Relaxed structures: Pna21 MgSiN2(010) on P63/mmc WS2(0001)

2 cells of MgSiN2(010) on 6 of WS2(0001), with [100] along [1-100]; the film is strained by +4.3% and −4.5% in the plane and +0.0% along its normal. The learned potential PET-MAD placed the film on the substrate, for up to three pairs of terminations. DFT then relaxed up to 6 Å on each side of the interface, with the rest of the substrate held and the rest of the film rigid, and the same atoms of each slab alone.

The interface (24 Mg, 48 N, 48 S, 24 Si and 24 W atoms), relaxed in r2SCAN+rVV10:
168
Lattice="0 5.4861 0 -9.5022 0 0 0 0 56" pbc="T T F"
S -7.917 0.913 6.807
S -4.75 0.913 6.807
S -1.582 0.913 6.807
S -9.501 3.656 6.807
S -6.334 3.656 6.807
S -3.166 3.656 6.807
W -6.335 1.827 8.369
W -3.168 1.827 8.369
W -0.001 1.827 8.369
W -7.919 4.57 8.369
W -4.752 4.57 8.369
W -1.584 4.57 8.369
S -7.918 0.914 9.931
S -4.751 0.914 9.931
S -1.584 0.914 9.931
S -6.335 3.657 9.931
S -3.167 3.657 9.931
S 0 3.657 9.931
S -6.335 1.829 12.984
S -3.167 1.829 12.984
S 0 1.829 12.984
S -7.918 4.572 12.984
S -4.751 4.572 12.984
S -1.584 4.572 12.984
W -7.918 0.914 14.546
W -4.751 0.914 14.546
W -1.584 0.914 14.546
W -6.335 3.657 14.546
W -3.167 3.657 14.546
W 0 3.657 14.546
S -6.335 1.829 16.108
S -3.167 1.829 16.108
S 0 1.829 16.108
S -7.918 4.572 16.108
S -4.751 4.572 16.108
S -1.584 4.572 16.108
S -7.918 0.914 19.194
S -4.751 0.914 19.194
S -1.584 0.914 19.194
S -6.335 3.657 19.194
S -3.167 3.657 19.194
S 0 3.657 19.194
W -6.335 1.829 20.755
W -3.167 1.829 20.755
W 0 1.829 20.755
W -7.918 4.572 20.755
W -4.751 4.572 20.755
W -1.584 4.572 20.755
S -7.918 0.914 22.317
S -4.751 0.914 22.317
S -1.584 0.914 22.317
S -6.335 3.657 22.317
S -3.167 3.657 22.317
S 0 3.657 22.317
S -6.316 1.816 25.343
S -7.918 4.559 25.325
S -3.161 1.84 25.396
S -0.016 1.818 25.351
S -4.728 4.574 25.381
S -1.597 4.577 25.386
W -7.916 0.901 26.89
W -4.75 0.917 26.943
W -9.491 3.651 26.905
W -6.34 3.651 26.897
W -1.577 0.917 26.952
W -3.162 3.661 26.968
S -7.912 4.563 28.449
S -9.466 1.829 28.478
S -6.361 1.828 28.462
S -3.167 1.832 28.52
S -4.789 4.567 28.506
S -1.541 4.568 28.515
Mg -5.268 5.307 31.316
Mg -0.614 5.314 31.314
N -8.05 5.443 31.264
N -3.216 5.429 31.275
N -5.903 1.796 31.592
N -1.157 1.847 31.568
Si -7.52 1.433 31.728
Si -2.76 1.452 31.719
N -8.284 2.423 32.846
N -3.541 2.416 32.848
Mg -7.71 4.347 32.939
Si -5.254 2.499 33.013
Si -0.498 2.51 33.002
Mg -2.948 4.336 32.961
N -5.628 4.222 33.18
N -0.876 4.224 33.192
N -5.634 1.484 34.426
N -0.882 1.485 34.413
Si -5.236 5.233 34.585
Si -0.48 5.236 34.585
Mg -7.73 1.623 34.679
Mg -2.977 1.617 34.678
N -8.273 5.135 34.785
N -3.526 5.132 34.787
N -5.9 4.581 36.037
N -1.149 4.586 36.038
Mg -5.348 2.612 36.199
Mg -0.598 2.614 36.195
Si -7.61 4.484 36.229
Si -2.859 4.484 36.231
N -8.005 2.752 36.419
N -3.254 2.752 36.419
N -8.006 0.009 37.64
N -3.255 0.009 37.64
Si -7.615 1.742 37.825
Si -2.864 1.742 37.825
Mg -5.343 5.356 37.857
Mg -0.592 5.356 37.857
N -5.909 1.842 38.016
N -1.157 1.842 38.016
N -8.284 2.401 39.266
N -3.532 2.401 39.266
Mg -7.72 4.375 39.424
Mg -2.969 4.375 39.424
Si -5.239 2.501 39.458
Si -0.488 2.501 39.458
N -5.628 4.236 39.642
N -0.877 4.236 39.642
N -5.63 1.492 40.864
N -0.879 1.492 40.864
Si -5.239 5.244 41.048
Si -0.488 5.244 41.048
Mg -7.72 1.632 41.082
Mg -2.969 1.632 41.082
N -8.284 5.144 41.24
N -3.533 5.144 41.24
N -5.909 4.584 42.488
N -1.158 4.584 42.488
Mg -5.344 2.612 42.648
Mg -0.593 2.612 42.648
Si -7.616 4.485 42.681
Si -2.865 4.485 42.681
N -8.005 2.752 42.866
N -3.254 2.752 42.866
N -8.006 0.009 44.087
N -3.255 0.009 44.087
Si -7.615 1.742 44.272
Si -2.864 1.742 44.272
Mg -5.343 5.356 44.304
Mg -0.592 5.356 44.304
N -5.905 1.839 44.461
N -1.154 1.839 44.461
N -8.281 2.388 45.714
N -3.53 2.388 45.714
Mg -7.732 4.363 45.818
Mg -2.981 4.363 45.818
Si -5.238 2.489 45.911
Si -0.487 2.489 45.911
N -5.636 4.225 46.081
N -0.885 4.225 46.081
N -5.627 1.478 47.312
N -0.876 1.478 47.312
Si -5.256 5.243 47.493
Si -0.505 5.243 47.493
Mg -7.713 1.591 47.557
Mg -2.961 1.591 47.557
N -8.296 5.151 47.651
N -3.545 5.151 47.651
Si -7.525 4.179 48.781
Si -2.774 4.179 48.781
N -5.917 4.576 48.927
N -1.166 4.576 48.927
Mg -5.309 2.599 49.149
Mg -0.558 2.599 49.149
N -8.009 2.691 49.255
N -3.258 2.691 49.255

The strained slab of Pna21 MgSiN2(010) alone (24 Mg, 48 N and 24 Si atoms), relaxed in r2SCAN+rVV10:
96
Lattice="0 5.4861 0 -9.5022 0 0 0 0 32" pbc="T T F"
N -8.002 5.433 6.992
N -3.25 5.433 6.992
Mg -5.3 5.335 7.1
Mg -0.55 5.335 7.1
N -5.905 1.829 7.32
N -1.154 1.829 7.32
Si -7.513 1.437 7.464
Si -2.761 1.437 7.464
N -8.285 2.412 8.593
N -3.534 2.412 8.593
Mg -7.702 4.339 8.688
Mg -2.951 4.339 8.688
Si -5.249 2.504 8.752
Si -0.498 2.505 8.753
N -5.623 4.225 8.936
N -0.872 4.225 8.936
N -5.631 1.485 10.166
N -0.88 1.484 10.166
Si -5.228 5.236 10.336
Si -0.477 5.236 10.336
Mg -7.726 1.621 10.427
Mg -2.975 1.62 10.427
N -8.27 5.133 10.532
N -3.518 5.132 10.532
N -5.896 4.584 11.787
N -1.145 4.584 11.787
Mg -5.345 2.614 11.946
Mg -0.594 2.614 11.946
Si -7.606 4.484 11.978
Si -2.855 4.484 11.978
N -8.001 2.752 12.166
N -3.25 2.752 12.166
N -8.002 0.01 13.387
N -3.251 0.01 13.387
Si -7.611 1.743 13.572
Si -2.86 1.743 13.572
Mg -5.34 5.357 13.604
Mg -0.589 5.357 13.604
N -5.905 1.843 13.764
N -1.154 1.843 13.764
N -8.28 2.402 15.014
N -3.529 2.402 15.014
Si -5.235 2.502 15.205
Si -0.484 2.502 15.205
Mg -7.717 4.376 15.171
Mg -2.966 4.376 15.171
N -5.624 4.236 15.389
N -0.873 4.236 15.389
N -5.626 1.493 16.611
N -0.875 1.493 16.611
Mg -7.716 1.632 16.829
Mg -2.965 1.632 16.829
Si -5.235 5.245 16.795
Si -0.484 5.245 16.795
N -8.281 5.145 16.987
N -3.53 5.145 16.987
N -5.906 4.585 18.235
N -1.154 4.585 18.235
Mg -5.34 2.613 18.395
Mg -0.589 2.613 18.395
Si -7.612 4.486 18.428
Si -2.861 4.486 18.428
N -8.001 2.752 18.613
N -3.25 2.752 18.613
N -8.002 0.01 19.834
N -3.251 0.01 19.834
Si -7.611 1.743 20.019
Si -2.86 1.743 20.019
Mg -5.34 5.357 20.051
Mg -0.589 5.357 20.051
N -5.901 1.84 20.209
N -1.15 1.84 20.209
N -8.278 2.389 21.462
N -3.527 2.389 21.462
Mg -7.729 4.364 21.565
Mg -2.978 4.364 21.565
Si -5.234 2.49 21.658
Si -0.483 2.49 21.658
N -5.632 4.226 21.828
N -0.881 4.226 21.828
N -5.623 1.479 23.059
N -0.872 1.479 23.059
Si -5.252 5.244 23.24
Si -0.501 5.244 23.24
Mg -7.709 1.592 23.304
Mg -2.958 1.592 23.304
N -8.292 5.152 23.398
N -3.541 5.152 23.398
Si -7.522 4.18 24.528
Si -2.771 4.18 24.528
N -5.914 4.577 24.674
N -1.163 4.577 24.674
Mg -5.305 2.599 24.896
Mg -0.554 2.599 24.896
N -8.006 2.692 25.002
N -3.255 2.692 25.002

The interface (24 Mg, 48 N, 48 S, 24 Si and 24 W atoms), relaxed in r2SCAN+rVV10:
168
Lattice="0 5.4861 0 -9.5022 0 0 0 0 56" pbc="T T F"
S -7.917 0.913 6.753
S -4.75 0.913 6.753
S -1.582 0.913 6.753
S -9.501 3.656 6.753
S -6.334 3.656 6.753
S -3.166 3.656 6.753
W -6.335 1.827 8.315
W -3.168 1.827 8.315
W -0.001 1.827 8.315
W -7.919 4.57 8.315
W -4.752 4.57 8.315
W -1.584 4.57 8.315
S -7.918 0.914 9.877
S -4.751 0.914 9.877
S -1.584 0.914 9.877
S -6.335 3.657 9.877
S -3.167 3.657 9.877
S 0 3.657 9.877
S -6.335 1.829 12.93
S -3.167 1.829 12.93
S 0 1.829 12.93
S -7.918 4.572 12.93
S -4.751 4.572 12.93
S -1.584 4.572 12.93
W -7.918 0.914 14.492
W -4.751 0.914 14.492
W -1.584 0.914 14.492
W -6.335 3.657 14.492
W -3.167 3.657 14.492
W 0 3.657 14.492
S -6.335 1.829 16.053
S -3.167 1.829 16.053
S 0 1.829 16.053
S -7.918 4.572 16.053
S -4.751 4.572 16.053
S -1.584 4.572 16.053
S -7.918 0.914 19.14
S -4.751 0.914 19.14
S -1.584 0.914 19.14
S -6.335 3.657 19.14
S -3.167 3.657 19.14
S 0 3.657 19.14
W -6.335 1.829 20.701
W -3.167 1.829 20.701
W 0 1.829 20.701
W -7.918 4.572 20.701
W -4.751 4.572 20.701
W -1.584 4.572 20.701
S -7.918 0.914 22.263
S -4.751 0.914 22.263
S -1.584 0.914 22.263
S -6.335 3.657 22.263
S -3.167 3.657 22.263
S 0 3.657 22.263
S -9.488 1.84 25.333
S -6.299 1.821 25.282
S -3.116 1.839 25.344
S -7.906 4.579 25.284
S -4.696 4.583 25.289
S -1.55 4.596 25.344
W -6.303 3.666 26.819
W -7.882 0.916 26.857
W -4.725 0.915 26.868
W -1.544 0.923 26.924
W -9.462 3.674 26.89
W -3.138 3.677 26.893
S -6.309 1.853 28.404
S -7.851 4.575 28.414
S -4.753 4.571 28.409
S -9.43 1.846 28.458
S -3.161 1.845 28.461
S -1.547 4.573 28.478
N -8.706 5.122 31.163
N -3.936 5.133 31.188
Mg -8.116 1.557 31.295
Mg -3.341 1.572 31.275
N -1.349 1.451 31.638
N -6.111 1.449 31.656
Si -5.471 5.369 31.692
Si -0.743 5.355 31.658
N -6.076 4.199 32.798
N -1.323 4.196 32.793
Mg -8.115 4.343 32.947
Si -5.649 2.478 32.98
Si -0.898 2.473 32.972
Mg -3.354 4.341 32.962
N -8.691 2.381 33.14
N -3.939 2.382 33.138
N -6.315 1.843 34.439
N -1.565 1.839 34.431
Si -8.03 1.729 34.595
Si -3.279 1.727 34.592
Mg -1.015 5.349 34.598
Mg -5.772 5.352 34.603
N -8.423 5.478 34.78
N -3.675 5.479 34.782
N -8.436 2.739 36.002
N -3.681 2.739 36.001
Mg -5.763 2.603 36.24
Mg -1.016 2.601 36.237
Si -8.04 4.467 36.187
Si -3.288 4.468 36.187
N -6.33 4.568 36.387
N -1.579 4.568 36.387
N -8.705 5.127 37.636
N -3.954 5.127 37.636
Mg -8.142 1.615 37.794
Mg -3.391 1.615 37.794
Si -5.66 5.227 37.828
Si -0.909 5.227 37.828
N -6.049 1.475 38.012
N -1.298 1.475 38.012
N -6.051 4.218 39.234
N -1.3 4.218 39.234
Si -5.66 2.484 39.418
Si -0.909 2.484 39.418
Mg -8.142 4.357 39.452
Mg -3.39 4.357 39.452
N -8.706 2.384 39.61
N -3.955 2.384 39.61
N -6.331 1.824 40.858
N -1.58 1.824 40.858
Mg -5.765 5.338 41.018
Mg -1.014 5.338 41.018
Si -8.037 1.725 41.051
Si -3.286 1.725 41.051
N -8.427 5.477 41.236
N -3.675 5.477 41.236
N -8.427 2.735 42.457
N -3.676 2.735 42.457
Si -8.037 4.468 42.642
Si -3.285 4.468 42.642
Mg -5.765 2.596 42.674
Mg -1.014 2.596 42.674
N -6.33 4.568 42.833
N -1.579 4.568 42.833
N -8.705 5.127 44.083
N -3.954 5.127 44.083
Mg -8.142 1.615 44.241
Mg -3.391 1.615 44.241
Si -5.66 5.227 44.274
Si -0.909 5.227 44.274
N -6.054 1.47 44.465
N -1.303 1.47 44.465
N -6.047 4.216 45.683
N -1.296 4.216 45.683
Si -5.656 2.482 45.868
Si -0.905 2.482 45.868
Mg -8.145 4.348 45.866
Mg -3.393 4.348 45.866
N -8.695 2.369 46.041
N -3.943 2.369 46.041
N -6.32 1.833 47.322
N -1.569 1.833 47.322
Si -8.027 1.734 47.496
Si -3.276 1.734 47.496
Mg -5.737 5.36 47.513
Mg -0.985 5.36 47.513
N -8.447 0.009 47.675
N -3.695 0.009 47.675
N -8.475 2.757 48.835
N -3.724 2.757 48.835
Si -7.851 4.337 48.802
Si -3.1 4.337 48.802
Mg -5.729 2.677 49.137
Mg -0.978 2.677 49.137
N -6.321 4.585 49.308
N -1.57 4.585 49.308

The strained slab of Pna21 MgSiN2(010) alone (24 Mg, 48 N and 24 Si atoms), relaxed in r2SCAN+rVV10:
96
Lattice="0 5.4861 0 -9.5022 0 0 0 0 32" pbc="T T F"
N -8.691 5.111 6.912
N -3.94 5.111 6.912
Mg -8.092 1.531 7.096
Mg -3.341 1.531 7.096
N -6.092 1.448 7.401
N -1.341 1.448 7.401
Si -5.471 5.352 7.423
Si -0.72 5.352 7.423
N -6.066 4.195 8.558
N -1.315 4.195 8.558
Si -5.644 2.471 8.739
Si -0.893 2.471 8.739
Mg -8.106 4.333 8.707
Mg -3.355 4.333 8.707
N -8.686 2.374 8.91
N -3.934 2.374 8.911
N -6.31 1.835 10.198
N -1.559 1.835 10.198
Si -8.024 1.72 10.364
Si -3.273 1.721 10.364
Mg -5.764 5.342 10.363
Mg -1.012 5.343 10.363
N -8.418 5.47 10.544
N -3.667 5.47 10.544
N -8.428 2.73 11.77
N -3.677 2.73 11.77
Mg -5.759 2.594 12.005
Mg -1.008 2.594 12.005
Si -8.034 4.46 11.952
Si -3.282 4.46 11.952
N -6.324 4.56 12.151
N -1.573 4.56 12.151
N -8.699 5.119 13.401
N -3.947 5.119 13.401
Mg -8.136 1.607 13.558
Mg -3.384 1.607 13.558
Si -5.654 5.219 13.592
Si -0.903 5.219 13.592
N -6.043 1.467 13.776
N -1.292 1.467 13.776
N -6.045 4.21 14.998
N -1.294 4.21 14.998
Si -5.654 2.476 15.182
Si -0.903 2.476 15.182
Mg -8.135 4.349 15.217
Mg -3.384 4.349 15.217
N -8.7 2.376 15.374
N -3.948 2.376 15.374
N -6.324 1.816 16.623
N -1.573 1.816 16.623
Si -8.031 1.717 16.816
Si -3.28 1.717 16.816
Mg -5.759 5.33 16.782
Mg -1.008 5.33 16.782
N -8.42 5.469 17
N -3.669 5.469 17
N -8.421 2.727 18.221
N -3.67 2.727 18.221
Mg -5.759 2.588 18.438
Mg -1.008 2.588 18.438
Si -8.03 4.46 18.406
Si -3.279 4.46 18.406
N -6.324 4.56 18.597
N -1.573 4.56 18.597
N -8.699 5.119 19.847
N -3.947 5.119 19.847
Mg -8.136 1.607 20.005
Mg -3.384 1.607 20.005
Si -5.654 5.219 20.039
Si -0.903 5.219 20.039
N -6.048 1.462 20.229
N -1.296 1.462 20.229
N -6.041 4.208 21.447
N -1.29 4.208 21.447
Si -5.649 2.474 21.632
Si -0.898 2.474 21.632
Mg -8.138 4.34 21.631
Mg -3.387 4.34 21.631
N -8.688 2.362 21.805
N -3.937 2.362 21.805
N -6.314 1.825 23.086
N -1.562 1.825 23.086
Si -8.021 1.726 23.261
Si -3.27 1.726 23.261
Mg -5.73 5.352 23.277
Mg -0.979 5.352 23.277
N -8.44 0.001 23.439
N -3.689 0.001 23.439
N -8.469 2.749 24.599
N -3.718 2.749 24.599
Si -7.844 4.329 24.566
Si -3.093 4.329 24.566
Mg -5.723 2.669 24.901
Mg -0.972 2.669 24.901
N -6.315 4.577 25.072
N -1.564 4.577 25.072
